Relaxed structures: Fm-3m TiN(100) on P4/mcc NbTe4(100)

5 cells of TiN(100) on 1 of NbTe4(100), with [031] along [010]; the film is strained by +3.0% and −2.1% in the plane and +0.1% along its normal. The learned potential PET-MAD placed the film on the substrate, for up to three pairs of terminations. DFT then relaxed up to 6 Å on each side of the interface, with the rest of the substrate held and the rest of the film rigid, and the same atoms of each slab alone.

The interface (30 N, 4 Nb, 16 Te and 30 Ti atoms), relaxed in r2SCAN+rVV10:
80
Lattice="6.5496 0 0 0 6.8945 0 0 0 38.4" pbc="T T F"
Te 0.634 3.455 7.161
Te 5.909 6.892 7.161
Te 2.062 -0.001 8.244
Te 4.484 3.453 8.242
Nb 6.549 1.731 9.371
Nb 6.548 5.178 9.374
Te 4.402 0.003 10.24
Te 2.148 3.452 10.236
Te 1.03 0.003 11.48
Te 5.516 3.447 11.48
Te 5.607 0.001 13.632
Te 0.944 3.464 13.63
Te 2.166 0.001 14.821
Te 4.387 3.463 14.821
Nb 0.002 1.734 15.746
Nb 0.002 5.18 15.77
Te 4.415 0.005 16.769
Te 2.14 3.461 16.768
Te 0.799 0.049 17.886
Te 5.755 3.418 17.886
Ti 0.65 0.342 20.706
N 5.235 1.051 20.69
N 1.335 2.431 20.689
Ti 5.919 3.14 20.706
N 3.924 3.816 20.693
N 0.01 5.188 20.716
N 2.645 6.561 20.693
Ti 3.285 1.741 20.779
Ti 1.981 4.49 20.777
Ti 4.589 5.886 20.776
N 0.665 0.358 22.775
Ti 5.275 1.061 22.799
N 3.285 1.741 22.766
Ti 1.295 2.42 22.799
N 5.905 3.123 22.775
Ti 3.954 3.799 22.805
N 1.98 4.495 22.767
Ti 0.01 5.189 22.803
N 4.59 5.881 22.767
Ti 2.616 6.578 22.805
Ti 0.663 0.365 24.885
N 5.247 1.052 24.921
Ti 3.285 1.741 24.879
N 1.323 2.43 24.921
Ti 5.907 3.117 24.885
N 3.938 3.809 24.923
Ti 1.972 4.504 24.88
N 0.01 5.188 24.923
Ti 4.598 5.873 24.88
N 2.632 6.568 24.923
N 0.667 0.363 27
Ti 5.25 1.052 27.029
N 3.287 1.742 27
Ti 1.32 2.431 27.029
N 5.907 3.121 27
Ti 3.94 3.81 27.029
N 1.977 4.5 27
Ti 0.01 5.189 27.029
N 4.597 5.879 27
Ti 2.63 6.568 27.029
Ti 0.665 0.362 29.107
N 5.251 1.052 29.127
Ti 3.284 1.741 29.107
N 1.321 2.431 29.127
Ti 5.904 3.12 29.107
N 3.941 3.81 29.127
Ti 1.974 4.499 29.107
N 0.011 5.189 29.127
Ti 4.594 5.878 29.107
N 2.631 6.567 29.127
Ti 5.251 1.051 31.104
Ti 1.321 2.43 31.104
Ti 3.941 3.808 31.104
Ti 0.011 5.187 31.104
Ti 2.631 6.566 31.104
N 0.668 0.364 31.283
N 3.288 1.743 31.283
N 5.908 3.122 31.283
N 1.978 4.501 31.283
N 4.598 5.88 31.283

The strained slab of Fm-3m TiN(100) alone (30 N and 30 Ti atoms), relaxed in r2SCAN+rVV10:
60
Lattice="6.5496 0 0 0 6.8945 0 0 0 24" pbc="T T F"
N 5.252 1.053 6.682
N 1.322 2.432 6.682
N 3.942 3.811 6.682
N 0.012 5.19 6.682
N 2.632 6.569 6.682
Ti 0.667 0.364 6.848
Ti 3.287 1.743 6.848
Ti 5.907 3.122 6.848
Ti 1.977 4.501 6.848
Ti 4.597 5.88 6.848
N 0.667 0.364 8.821
N 3.287 1.743 8.821
N 5.907 3.123 8.821
N 1.977 4.501 8.821
N 4.597 5.88 8.821
Ti 5.252 1.054 8.863
Ti 1.322 2.433 8.863
Ti 3.941 3.812 8.863
Ti 0.012 5.191 8.863
Ti 2.632 6.57 8.863
Ti 0.668 0.365 10.921
Ti 3.288 1.744 10.921
Ti 5.907 3.122 10.921
Ti 1.977 4.501 10.921
Ti 4.597 5.88 10.921
N 5.253 1.054 10.97
N 1.323 2.433 10.97
N 3.942 3.812 10.97
N 0.012 5.191 10.97
N 2.632 6.57 10.97
N 0.669 0.365 13.043
N 3.289 1.744 13.043
N 5.908 3.123 13.043
N 1.979 4.502 13.043
N 4.598 5.881 13.043
Ti 5.252 1.055 13.071
Ti 1.322 2.434 13.071
Ti 3.942 3.813 13.071
Ti 0.012 5.191 13.071
Ti 2.632 6.571 13.071
Ti 0.666 0.365 15.15
Ti 3.286 1.744 15.15
Ti 5.906 3.123 15.15
Ti 1.976 4.502 15.15
Ti 4.596 5.88 15.15
N 5.253 1.054 15.17
N 1.323 2.433 15.17
N 3.943 3.812 15.17
N 0.013 5.191 15.17
N 2.633 6.57 15.17
Ti 5.252 1.053 17.147
Ti 1.323 2.432 17.147
Ti 3.942 3.811 17.147
Ti 0.013 5.19 17.147
Ti 2.633 6.569 17.147
N 0.67 0.367 17.326
N 3.289 1.746 17.326
N 5.909 3.125 17.326
N 1.979 4.504 17.326
N 4.599 5.883 17.326
